Relaxed crystal structures

RuSb32O47 (P1), relaxed in r2SCANh:
{"group": "P1", "cell": {"a": 10.075, "b": 12.584, "c": 10.842, "alpha": 89.85, "beta": 89.6, "gamma": 89.02}, "sites": [["Ru", "1a", 0.2803, 0.099, 0.0822], ["Sb", "1a", 0.0244, 0.1007, 0.0723], ["Sb", "1a", 0.534, 0.1393, 0.0767], ["Sb", "1a", 0.0328, 0.1255, 0.5637], ["Sb", "1a", 0.5164, 0.1189, 0.5735], ["Sb", "1a", 0.2365, 0.3633, 0.1137], ["Sb", "1a", 0.734, 0.3779, 0.094], ["Sb", "1a", 0.232, 0.3719, 0.5982], ["Sb", "1a", 0.7232, 0.3596, 0.5956], ["Sb", "1a", 0.4795, 0.6232, 0.1704], ["Sb", "1a", 0.9823, 0.6173, 0.1645], ["Sb", "1a", 0.4804, 0.6258, 0.6698], ["Sb", "1a", 0.9785, 0.6209, 0.6639], ["Sb", "1a", 0.2609, 0.8672, 0.1677], ["Sb", "1a", 0.779, 0.8662, 0.1428], ["Sb", "1a", 0.2788, 0.8691, 0.6446], ["Sb", "1a", 0.769, 0.8693, 0.6429], ["Sb", "1a", 0.478, 0.8631, 0.4012], ["Sb", "1a", 0.9668, 0.8593, 0.3953], ["Sb", "1a", 0.4512, 0.8658, 0.9066], ["Sb", "1a", 0.9663, 0.8608, 0.885], ["Sb", "1a", 0.2694, 0.6232, 0.4222], ["Sb", "1a", 0.7666, 0.6155, 0.4166], ["Sb", "1a", 0.265, 0.6172, 0.9216], ["Sb", "1a", 0.7674, 0.6214, 0.9142], ["Sb", "1a", 0.036, 0.3697, 0.3529], ["Sb", "1a", 0.5304, 0.3651, 0.3458], ["Sb", "1a", 0.0439, 0.3686, 0.8507], ["Sb", "1a", 0.5338, 0.3701, 0.8456], ["Sb", "1a", 0.2657, 0.1262, 0.3206], ["Sb", "1a", 0.7325, 0.1183, 0.3259], ["Sb", "1a", 0.2206, 0.1149, 0.8335], ["Sb", "1a", 0.736, 0.1187, 0.822], ["O", "1a", 0.1522, 0.2362, 0.0396], ["O", "1a", 0.6266, 0.2634, 0.0119], ["O", "1a", 0.1085, 0.268, 0.5252], ["O", "1a", 0.613, 0.2511, 0.5102], ["O", "1a", 0.1738, 0.273, 0.2821], ["O", "1a", 0.6236, 0.2442, 0.2584], ["O", "1a", 0.1668, 0.2615, 0.7745], ["O", "1a", 0.6393, 0.2552, 0.761], ["O", "1a", 0.3861, 0.7557, 0.2354], ["O", "1a", 0.887, 0.7528, 0.2269], ["O", "1a", 0.3852, 0.7579, 0.7359], ["O", "1a", 0.88, 0.7536, 0.7273], ["O", "1a", 0.3746, 0.7501, 0.4878], ["O", "1a", 0.8605, 0.7476, 0.4766], ["O", "1a", 0.3414, 0.7567, 0.9855], ["O", "1a", 0.8674, 0.7504, 0.9771], ["O", "1a", 0.0964, 0.0731, 0.4032], ["O", "1a", 0.5835, 0.0547, 0.4174], ["O", "1a", 0.0393, 0.0796, 0.8868], ["O", "1a", 0.584, 0.0678, 0.9197], ["O", "1a", 0.1699, 0.4533, 0.4453], ["O", "1a", 0.6792, 0.4346, 0.4327], ["O", "1a", 0.1797, 0.4381, 0.9478], ["O", "1a", 0.6814, 0.4455, 0.9322], ["O", "1a", 0.4212, 0.5612, 0.3298], ["O", "1a", 0.9214, 0.5591, 0.3246], ["O", "1a", 0.4253, 0.5651, 0.8317], ["O", "1a", 0.9208, 0.5602, 0.8248], ["O", "1a", 0.324, 0.9362, 0.3245], ["O", "1a", 0.8271, 0.9394, 0.3027], ["O", "1a", 0.3137, 0.9408, 0.8086], ["O", "1a", 0.8152, 0.9363, 0.8063], ["O", "1a", 0.3895, 0.9459, 0.0659], ["O", "1a", 0.925, 0.937, 0.0495], ["O", "1a", 0.4311, 0.938, 0.5629], ["O", "1a", 0.9164, 0.9363, 0.5524], ["O", "1a", 0.3282, 0.5644, 0.0826], ["O", "1a", 0.8267, 0.5602, 0.0757], ["O", "1a", 0.3276, 0.5641, 0.5837], ["O", "1a", 0.8289, 0.5572, 0.5763], ["O", "1a", 0.0815, 0.442, 0.1893], ["O", "1a", 0.5847, 0.443, 0.1874], ["O", "1a", 0.0907, 0.446, 0.696], ["O", "1a", 0.5812, 0.4416, 0.684], ["O", "1a", 0.6747, 0.0604, 0.1645], ["O", "1a", 0.1851, 0.0694, 0.6608], ["O", "1a", 0.6722, 0.0592, 0.6637]]}

CuSb31O48 (P1), relaxed in r2SCANh:
{"group": "P1", "cell": {"a": 10.067, "b": 12.496, "c": 10.839, "alpha": 90.68, "beta": 90.45, "gamma": 89.93}, "sites": [["Cu", "1a", 0.1229, 0.1585, 0.0988], ["Sb", "1a", 0.532, 0.1408, 0.0977], ["Sb", "1a", 0.0202, 0.1239, 0.5928], ["Sb", "1a", 0.5251, 0.1283, 0.5948], ["Sb", "1a", 0.2436, 0.3946, 0.0733], ["Sb", "1a", 0.7377, 0.3847, 0.0833], ["Sb", "1a", 0.2206, 0.366, 0.5871], ["Sb", "1a", 0.7288, 0.3721, 0.5887], ["Sb", "1a", 0.4696, 0.6391, 0.1569], ["Sb", "1a", 0.973, 0.6398, 0.1609], ["Sb", "1a", 0.4756, 0.6267, 0.6552], ["Sb", "1a", 0.9763, 0.6235, 0.657], ["Sb", "1a", 0.2619, 0.8836, 0.1621], ["Sb", "1a", 0.7586, 0.8838, 0.1672], ["Sb", "1a", 0.2712, 0.8722, 0.6652], ["Sb", "1a", 0.7739, 0.8705, 0.6672], ["Sb", "1a", 0.4694, 0.8673, 0.4133], ["Sb", "1a", 0.967, 0.8677, 0.4115], ["Sb", "1a", 0.4799, 0.882, 0.92], ["Sb", "1a", 0.978, 0.8892, 0.93], ["Sb", "1a", 0.2685, 0.622, 0.4087], ["Sb", "1a", 0.7694, 0.6223, 0.4081], ["Sb", "1a", 0.2766, 0.6383, 0.8986], ["Sb", "1a", 0.7833, 0.639, 0.9039], ["Sb", "1a", 0.0329, 0.3696, 0.3192], ["Sb", "1a", 0.5258, 0.3734, 0.3328], ["Sb", "1a", 0.0244, 0.372, 0.839], ["Sb", "1a", 0.5244, 0.3777, 0.8361], ["Sb", "1a", 0.2309, 0.1131, 0.3527], ["Sb", "1a", 0.7259, 0.1256, 0.3497], ["Sb", "1a", 0.2384, 0.1322, 0.8369], ["Sb", "1a", 0.727, 0.1314, 0.8461], ["O", "1a", 0.1124, 0.2788, 1.0121], ["O", "1a", 0.6415, 0.2522, 0.0173], ["O", "1a", 0.1175, 0.2444, 0.5096], ["O", "1a", 0.6254, 0.2481, 0.5162], ["O", "1a", 0.1339, 0.2339, 0.2487], ["O", "1a", 0.6189, 0.2426, 0.266], ["O", "1a", 0.1286, 0.2512, 0.7617], ["O", "1a", 0.6237, 0.251, 0.7666], ["O", "1a", 0.3703, 0.7586, 0.2359], ["O", "1a", 0.8654, 0.7567, 0.2371], ["O", "1a", 0.372, 0.7469, 0.7358], ["O", "1a", 0.8733, 0.7448, 0.7365], ["O", "1a", 0.369, 0.7459, 0.4863], ["O", "1a", 0.8684, 0.7459, 0.4867], ["O", "1a", 0.3858, 0.7503, 0.9856], ["O", "1a", 0.8977, 0.7507, 0.9853], ["O", "1a", 0.0776, 0.0506, 0.4374], ["O", "1a", 0.577, 0.0569, 0.4354], ["O", "1a", 0.1096, 0.0784, 0.9565], ["O", "1a", 0.5786, 0.064, 0.937], ["O", "1a", 0.1755, 0.4315, 0.4229], ["O", "1a", 0.6786, 0.4351, 0.4252], ["O", "1a", 0.1754, 0.4522, 0.9153], ["O", "1a", 0.6751, 0.4451, 0.9247], ["O", "1a", 0.4175, 0.5625, 0.3127], ["O", "1a", 0.9194, 0.56, 0.3151], ["O", "1a", 0.4239, 0.5605, 0.8159], ["O", "1a", 0.9239, 0.5583, 0.8169], ["O", "1a", 0.3168, 0.94, 0.331], ["O", "1a", 0.8134, 0.9415, 0.3325], ["O", "1a", 0.3285, 0.9419, 0.8248], ["O", "1a", 0.827, 0.9395, 0.8278], ["O", "1a", 0.4146, 0.947, 0.0765], ["O", "1a", 0.9059, 0.9508, 0.0813], ["O", "1a", 0.4194, 0.9369, 0.5746], ["O", "1a", 0.9221, 0.9357, 0.5761], ["O", "1a", 0.3218, 0.5662, 0.0631], ["O", "1a", 0.8292, 0.5667, 0.0659], ["O", "1a", 0.3273, 0.5549, 0.5664], ["O", "1a", 0.8256, 0.555, 0.5676], ["O", "1a", 0.1009, 0.4508, 0.1788], ["O", "1a", 0.5844, 0.44, 0.1766], ["O", "1a", 0.0718, 0.4371, 0.6725], ["O", "1a", 0.5774, 0.4408, 0.6752], ["O", "1a", 0.1752, 0.046, 0.1921], ["O", "1a", 0.6729, 0.0579, 0.186], ["O", "1a", 0.1693, 0.0571, 0.6864], ["O", "1a", 0.6727, 0.0599, 0.6855]]}

CuSb31O48 (P1), relaxed in HSE06:
{"group": "P1", "cell": {"a": 10.407, "b": 12.629, "c": 10.907, "alpha": 90.73, "beta": 90.48, "gamma": 89.71}, "sites": [["Cu", "1a", 0.1328, 0.1597, 0.099], ["Sb", "1a", 0.5386, 0.1416, 0.0967], ["Sb", "1a", 0.0269, 0.1243, 0.5915], ["Sb", "1a", 0.5283, 0.1284, 0.5926], ["Sb", "1a", 0.2457, 0.397, 0.0725], ["Sb", "1a", 0.7352, 0.384, 0.0838], ["Sb", "1a", 0.2163, 0.3652, 0.5878], ["Sb", "1a", 0.7233, 0.3709, 0.5902], ["Sb", "1a", 0.4632, 0.6406, 0.1586], ["Sb", "1a", 0.9663, 0.6398, 0.1631], ["Sb", "1a", 0.4697, 0.6272, 0.6562], ["Sb", "1a", 0.9714, 0.6235, 0.6573], ["Sb", "1a", 0.2638, 0.8849, 0.1601], ["Sb", "1a", 0.7598, 0.8835, 0.1673], ["Sb", "1a", 0.2745, 0.8735, 0.6663], ["Sb", "1a", 0.7771, 0.8691, 0.6663], ["Sb", "1a", 0.4605, 0.8651, 0.4121], ["Sb", "1a", 0.9591, 0.8662, 0.4111], ["Sb", "1a", 0.474, 0.8821, 0.921], ["Sb", "1a", 0.97, 0.8868, 0.9294], ["Sb", "1a", 0.2702, 0.6207, 0.4104], ["Sb", "1a", 0.7716, 0.6209, 0.4102], ["Sb", "1a", 0.2801, 0.6397, 0.8991], ["Sb", "1a", 0.787, 0.6373, 0.9047], ["Sb", "1a", 0.044, 0.3655, 0.3168], ["Sb", "1a", 0.5332, 0.3722, 0.333], ["Sb", "1a", 0.0318, 0.3744, 0.8398], ["Sb", "1a", 0.5305, 0.3778, 0.8374], ["Sb", "1a", 0.2312, 0.1085, 0.3532], ["Sb", "1a", 0.7227, 0.1239, 0.3494], ["Sb", "1a", 0.2366, 0.1358, 0.8359], ["Sb", "1a", 0.7224, 0.1307, 0.8438], ["O", "1a", 0.127, 0.2778, 0.0113], ["O", "1a", 0.6438, 0.2527, 0.0188], ["O", "1a", 0.1179, 0.2449, 0.5105], ["O", "1a", 0.6236, 0.2492, 0.5177], ["O", "1a", 0.143, 0.2334, 0.2488], ["O", "1a", 0.6221, 0.2425, 0.2673], ["O", "1a", 0.129, 0.2529, 0.762], ["O", "1a", 0.6239, 0.2517, 0.768], ["O", "1a", 0.3699, 0.7616, 0.2348], ["O", "1a", 0.8633, 0.7578, 0.2359], ["O", "1a", 0.3714, 0.748, 0.7345], ["O", "1a", 0.8729, 0.7446, 0.735], ["O", "1a", 0.3649, 0.7456, 0.4847], ["O", "1a", 0.8653, 0.7457, 0.4855], ["O", "1a", 0.3845, 0.7519, 0.9844], ["O", "1a", 0.8955, 0.7498, 0.984], ["O", "1a", 0.0816, 0.0504, 0.4381], ["O", "1a", 0.5777, 0.0584, 0.4347], ["O", "1a", 0.1176, 0.0815, 0.9582], ["O", "1a", 0.5806, 0.0659, 0.9371], ["O", "1a", 0.1769, 0.4294, 0.4236], ["O", "1a", 0.6783, 0.4342, 0.4278], ["O", "1a", 0.178, 0.4534, 0.9159], ["O", "1a", 0.6761, 0.4443, 0.9261], ["O", "1a", 0.4139, 0.5647, 0.3123], ["O", "1a", 0.916, 0.5616, 0.3152], ["O", "1a", 0.4222, 0.5626, 0.8161], ["O", "1a", 0.9239, 0.559, 0.8168], ["O", "1a", 0.3139, 0.9397, 0.3297], ["O", "1a", 0.8115, 0.9409, 0.3315], ["O", "1a", 0.3301, 0.9422, 0.824], ["O", "1a", 0.8257, 0.9377, 0.8262], ["O", "1a", 0.4114, 0.9479, 0.0757], ["O", "1a", 0.901, 0.9488, 0.0797], ["O", "1a", 0.4152, 0.9361, 0.5721], ["O", "1a", 0.9188, 0.9341, 0.5744], ["O", "1a", 0.321, 0.5699, 0.0632], ["O", "1a", 0.8297, 0.5674, 0.0659], ["O", "1a", 0.3273, 0.5557, 0.567], ["O", "1a", 0.8264, 0.5554, 0.5682], ["O", "1a", 0.1066, 0.449, 0.1788], ["O", "1a", 0.5886, 0.4393, 0.1786], ["O", "1a", 0.0732, 0.437, 0.6737], ["O", "1a", 0.5787, 0.4408, 0.6776], ["O", "1a", 0.1775, 0.0465, 0.1919], ["O", "1a", 0.6731, 0.0583, 0.1861], ["O", "1a", 0.1698, 0.0594, 0.6875], ["O", "1a", 0.6701, 0.061, 0.6846]]}

CdSb32O47 (P1), relaxed in r2SCANh:
{"group": "P1", "cell": {"a": 10.154, "b": 12.75, "c": 10.965, "alpha": 88.51, "beta": 90.49, "gamma": 91.36}, "sites": [["Cd", "1a", 0.2481, 0.0618, 0.197], ["Sb", "1a", 0.0128, 0.1184, 0.0808], ["Sb", "1a", 0.5224, 0.1144, 0.0732], ["Sb", "1a", 0.0069, 0.1299, 0.5873], ["Sb", "1a", 0.5228, 0.1233, 0.5813], ["Sb", "1a", 0.2137, 0.3684, 0.1105], ["Sb", "1a", 0.7195, 0.3622, 0.0942], ["Sb", "1a", 0.2055, 0.3767, 0.6007], ["Sb", "1a", 0.7236, 0.3707, 0.5959], ["Sb", "1a", 0.4981, 0.6023, 0.1632], ["Sb", "1a", 0.982, 0.6244, 0.1618], ["Sb", "1a", 0.4773, 0.624, 0.6612], ["Sb", "1a", 0.9828, 0.6248, 0.6697], ["Sb", "1a", 0.2936, 0.8285, 0.1299], ["Sb", "1a", 0.7812, 0.863, 0.1525], ["Sb", "1a", 0.2814, 0.8659, 0.6479], ["Sb", "1a", 0.7808, 0.8669, 0.6497], ["Sb", "1a", 0.4757, 0.8697, 0.3939], ["Sb", "1a", 0.9772, 0.8726, 0.4022], ["Sb", "1a", 0.4787, 0.8655, 0.8913], ["Sb", "1a", 0.9707, 0.8703, 0.9003], ["Sb", "1a", 0.2852, 0.6209, 0.4036], ["Sb", "1a", 0.7808, 0.6262, 0.4146], ["Sb", "1a", 0.2719, 0.6088, 0.9146], ["Sb", "1a", 0.7721, 0.6238, 0.9158], ["Sb", "1a", 0.0121, 0.385, 0.3494], ["Sb", "1a", 0.5321, 0.3621, 0.3487], ["Sb", "1a", 0.0263, 0.3741, 0.8566], ["Sb", "1a", 0.5282, 0.3635, 0.8406], ["Sb", "1a", 0.2496, 0.1828, 0.3954], ["Sb", "1a", 0.728, 0.123, 0.3284], ["Sb", "1a", 0.2155, 0.133, 0.836], ["Sb", "1a", 0.7333, 0.1222, 0.8264], ["O", "1a", 0.0954, 0.264, 0.0297], ["O", "1a", 0.6087, 0.249, 0.0185], ["O", "1a", 0.0599, 0.2797, 0.5431], ["O", "1a", 0.6149, 0.2557, 0.5175], ["O", "1a", 0.1418, 0.2797, 0.2897], ["O", "1a", 0.6426, 0.2546, 0.2675], ["O", "1a", 0.1421, 0.2693, 0.7818], ["O", "1a", 0.6354, 0.2504, 0.7679], ["O", "1a", 0.4037, 0.7313, 0.2219], ["O", "1a", 0.8873, 0.7501, 0.2293], ["O", "1a", 0.386, 0.7511, 0.7222], ["O", "1a", 0.8828, 0.7527, 0.7295], ["O", "1a", 0.3859, 0.7452, 0.4716], ["O", "1a", 0.8799, 0.7518, 0.4784], ["O", "1a", 0.373, 0.7466, 0.9726], ["O", "1a", 0.8672, 0.7527, 0.9792], ["O", "1a", 0.0907, 0.0903, 0.4355], ["O", "1a", 0.5747, 0.0676, 0.4209], ["O", "1a", 0.0515, 0.0773, 0.9088], ["O", "1a", 0.584, 0.0564, 0.9193], ["O", "1a", 0.1511, 0.4554, 0.4458], ["O", "1a", 0.6732, 0.4408, 0.4353], ["O", "1a", 0.1705, 0.4461, 0.9471], ["O", "1a", 0.6678, 0.4362, 0.9358], ["O", "1a", 0.431, 0.5468, 0.3234], ["O", "1a", 0.9268, 0.5636, 0.3242], ["O", "1a", 0.4172, 0.556, 0.8178], ["O", "1a", 0.9207, 0.565, 0.8289], ["O", "1a", 0.328, 0.9146, 0.2867], ["O", "1a", 0.8316, 0.9361, 0.3073], ["O", "1a", 0.3362, 0.9366, 0.8], ["O", "1a", 0.8269, 0.9377, 0.8065], ["O", "1a", 0.4246, 0.9272, 0.0503], ["O", "1a", 0.9219, 0.9376, 0.0574], ["O", "1a", 0.4167, 0.9386, 0.5464], ["O", "1a", 0.9249, 0.9401, 0.5572], ["O", "1a", 0.342, 0.5523, 0.0716], ["O", "1a", 0.8303, 0.5609, 0.0746], ["O", "1a", 0.3304, 0.5615, 0.5681], ["O", "1a", 0.8357, 0.5615, 0.5736], ["O", "1a", 0.0751, 0.4517, 0.1883], ["O", "1a", 0.5778, 0.4336, 0.1844], ["O", "1a", 0.0798, 0.4553, 0.7017], ["O", "1a", 0.5804, 0.438, 0.6841], ["O", "1a", 0.6656, 0.0591, 0.175], ["O", "1a", 0.166, 0.0807, 0.676], ["O", "1a", 0.6752, 0.0622, 0.6694]]}

PdSb32O47 (P1), relaxed in r2SCANh:
{"group": "P1", "cell": {"a": 10.095, "b": 12.601, "c": 12.013, "alpha": 90.09, "beta": 64.89, "gamma": 90.78}, "sites": [["Pd", "1a", 0.2081, 0.0934, 0.124], ["Sb", "1a", 0.9783, 0.1264, 0.0885], ["Sb", "1a", 0.489, 0.1269, 0.0878], ["Sb", "1a", 0.727, 0.126, 0.5892], ["Sb", "1a", 0.2275, 0.122, 0.5899], ["Sb", "1a", 0.1664, 0.3742, 0.0919], ["Sb", "1a", 0.678, 0.3769, 0.092], ["Sb", "1a", 0.9283, 0.3755, 0.5904], ["Sb", "1a", 0.4293, 0.3715, 0.5873], ["Sb", "1a", 0.393, 0.6267, 0.1564], ["Sb", "1a", 0.8975, 0.6327, 0.157], ["Sb", "1a", 0.1494, 0.6242, 0.6631], ["Sb", "1a", 0.649, 0.6213, 0.6647], ["Sb", "1a", 0.1971, 0.8731, 0.1681], ["Sb", "1a", 0.6943, 0.8756, 0.1641], ["Sb", "1a", 0.9531, 0.8667, 0.6573], ["Sb", "1a", 0.4558, 0.8676, 0.6592], ["Sb", "1a", 0.283, 0.8754, 0.414], ["Sb", "1a", 0.7794, 0.8809, 0.409], ["Sb", "1a", 0.0206, 0.8722, 0.9084], ["Sb", "1a", 0.5235, 0.8609, 0.9084], ["Sb", "1a", 0.0737, 0.6322, 0.412], ["Sb", "1a", 0.5745, 0.6363, 0.4111], ["Sb", "1a", 0.8192, 0.6262, 0.9102], ["Sb", "1a", 0.3119, 0.6185, 0.911], ["Sb", "1a", 0.8435, 0.3892, 0.3422], ["Sb", "1a", 0.3468, 0.3774, 0.3388], ["Sb", "1a", 0.604, 0.366, 0.844], ["Sb", "1a", 0.1032, 0.3669, 0.8406], ["Sb", "1a", 0.0504, 0.1528, 0.3477], ["Sb", "1a", 0.5506, 0.1376, 0.3422], ["Sb", "1a", 0.8155, 0.1247, 0.8323], ["Sb", "1a", 0.3026, 0.1238, 0.8383], ["O", "1a", 0.0751, 0.2702, 0.0169], ["O", "1a", 0.6097, 0.2555, 0.0178], ["O", "1a", 0.8648, 0.2514, 0.5169], ["O", "1a", 0.3669, 0.2455, 0.5162], ["O", "1a", 0.9873, 0.2698, 0.2712], ["O", "1a", 0.4787, 0.25, 0.266], ["O", "1a", 0.7461, 0.2496, 0.7672], ["O", "1a", 0.2572, 0.2554, 0.7691], ["O", "1a", 0.2499, 0.7429, 0.2352], ["O", "1a", 0.7533, 0.75, 0.2351], ["O", "1a", 0.0121, 0.7481, 0.7352], ["O", "1a", 0.5226, 0.7505, 0.7334], ["O", "1a", 0.1439, 0.7513, 0.4863], ["O", "1a", 0.6374, 0.7589, 0.4839], ["O", "1a", 0.8845, 0.7485, 0.9839], ["O", "1a", 0.3851, 0.7397, 0.9834], ["O", "1a", 0.8632, 0.0681, 0.4236], ["O", "1a", 0.3622, 0.0584, 0.4297], ["O", "1a", 0.6205, 0.0609, 0.9303], ["O", "1a", 0.099, 0.0707, 0.9151], ["O", "1a", 0.9454, 0.4488, 0.4369], ["O", "1a", 0.4534, 0.4388, 0.4281], ["O", "1a", 0.7069, 0.4409, 0.9312], ["O", "1a", 0.2005, 0.4458, 0.9301], ["O", "1a", 0.2621, 0.5589, 0.3196], ["O", "1a", 0.7667, 0.567, 0.3214], ["O", "1a", 0.0107, 0.5588, 0.8218], ["O", "1a", 0.506, 0.5546, 0.8198], ["O", "1a", 0.1771, 0.9364, 0.3257], ["O", "1a", 0.6754, 0.9444, 0.3196], ["O", "1a", 0.9159, 0.9362, 0.8182], ["O", "1a", 0.421, 0.9342, 0.8215], ["O", "1a", 0.3993, 0.9264, 0.0721], ["O", "1a", 0.8918, 0.9378, 0.0694], ["O", "1a", 0.1479, 0.9386, 0.5749], ["O", "1a", 0.6468, 0.9444, 0.5705], ["O", "1a", 0.2868, 0.5543, 0.071], ["O", "1a", 0.7908, 0.5603, 0.0716], ["O", "1a", 0.0466, 0.5613, 0.5708], ["O", "1a", 0.5477, 0.5646, 0.5681], ["O", "1a", 0.9834, 0.454, 0.1831], ["O", "1a", 0.4837, 0.442, 0.179], ["O", "1a", 0.7335, 0.4381, 0.6844], ["O", "1a", 0.2379, 0.4383, 0.6783], ["O", "1a", 0.586, 0.0651, 0.1824], ["O", "1a", 0.8346, 0.0599, 0.6752], ["O", "1a", 0.3359, 0.06, 0.6783]]}
